Relaxed surfaces of WCaO4 (Pbcn)

Miller indices refer to the conventional cell with roughly a = 5.2 Å, b = 12.1 Å, c = 5.2 Å. A slab's termination, or an adsorbate's site, needn't be the most stable one. Unless it was free, the lattice is the bulk crystal's, which may come from another functional.

A (101) slab (16 Ca, 64 O and 16 W atoms), relaxed in r2SCAN:
96
Lattice="7.3984 0 0 0 11.774 0 0 0 30.6451" pbc="T T F"
O 2.314 11.675 7.532
O 6.347 7.948 7.684
O 3.892 9.292 8.581
O 1.153 9.529 8.845
W 2.602 10.569 8.821
Ca 6.174 9.989 8.896
O 4.868 5.956 8.979
O 0.742 6.212 8.978
O 4.701 0.042 9.092
W 6.427 6.889 9.064
Ca 2.822 7.263 9.097
O 0.891 3.498 9.438
O 6.29 8.129 10.342
O 3.329 2.287 10.433
O 5.986 2.253 10.549
O 2.488 11.424 10.456
W 4.64 1.095 10.558
Ca 0.975 1.511 10.718
W 0.947 4.693 10.696
O 2.619 5.492 10.695
Ca 4.638 4.357 10.808
O 6.675 11.381 10.843
O 6.669 5.457 10.905
O 2.756 8.189 11.247
O 1.028 3.557 12.071
O 4.532 0.376 12.24
O 4.44 6.221 12.517
O 5.163 9.516 12.478
Ca 2.785 10.321 12.517
W 6.53 10.634 12.517
W 2.793 7.039 12.608
Ca 6.478 7.372 12.622
O 0.444 9.458 12.63
O 1.141 6.278 12.714
O 1.023 0.365 12.76
O 4.569 3.547 13.063
O 2.878 8.215 13.919
O 6.381 11.452 14.166
O 6.973 2.328 14.336
O 6.279 5.519 14.32
W 0.904 1.168 14.409
Ca 4.623 1.449 14.378
Ca 0.932 4.403 14.378
W 4.631 4.72 14.392
O 2.256 2.303 14.479
O 2.983 5.525 14.502
O 2.899 11.42 14.595
O 6.418 8.208 14.917
O 4.688 3.566 15.728
O 0.809 0.354 16.05
O 0.725 6.249 16.143
O 1.452 9.471 16.166
W 2.804 10.606 16.236
O 4.828 6.255 16.325
W 6.475 7.054 16.253
Ca 2.776 7.371 16.268
O 4.133 9.446 16.31
Ca 6.484 10.325 16.267
O 4.725 0.323 16.479
O 0.83 3.559 16.726
O 6.538 8.227 17.582
O 2.567 5.497 17.932
O 2.685 11.409 17.885
O 3.264 2.316 18.015
Ca 4.629 4.402 18.023
W 0.915 4.735 18.037
W 4.577 1.14 18.128
Ca 0.923 1.453 18.128
O 6.667 5.553 18.128
O 5.944 2.258 18.167
O 6.574 11.398 18.405
O 2.68 8.217 18.574
O 0.952 3.585 19.398
O 4.437 6.317 19.74
O 4.432 0.393 19.802
Ca 6.468 7.417 19.837
W 2.761 7.082 19.949
Ca 2.733 10.263 19.927
O 1.089 6.282 19.95
O 5.12 9.521 20.096
W 6.467 10.679 20.087
O 1.22 0.35 20.189
O 0.379 9.487 20.212
O 4.817 3.645 20.303
O 2.817 8.277 21.208
Ca 0.886 4.511 21.548
W 4.68 4.885 21.581
O 6.406 11.732 21.553
Ca 4.932 1.785 21.749
O 2.966 5.562 21.667
O 6.238 5.818 21.666
W 1.106 1.205 21.824
O 2.555 2.246 21.8
O 7.215 2.482 22.064
O 4.759 3.826 22.961
O 1.394 0.099 23.113
